Relaxed crystal structures

MnTa2Se6 (C2/m), relaxed in r2SCAN+rVV10:
{"group": "C2/m", "cell": {"a": 13.766, "b": 3.533, "c": 8.572, "beta": 107.58}, "sites": [["Mn", "2a", 0, 0, 0], ["Ta", "4i", 0.3285, 0, 0.651], ["Se", "4i", 0.1322, 0, 0.5428], ["Se", "4i", 0.1895, 0, 0.1376], ["Se", "4i", 0.4772, 0, 0.1926]]}

MnSn2Br6 (C2/m), relaxed in r2SCAN+rVV10:
{"group": "C2/m", "cell": {"a": 14.877, "b": 4.087, "c": 8.729, "beta": 88.74}, "sites": [["Mn", "2a", 0, 0, 0], ["Sn", "4i", 0.3814, 0, 0.6285], ["Br", "4i", -0.035, 0, 0.2948], ["Br", "4i", 0.2474, 0, 0.3176], ["Br", "4i", 0.3803, 0, 0.9532]]}
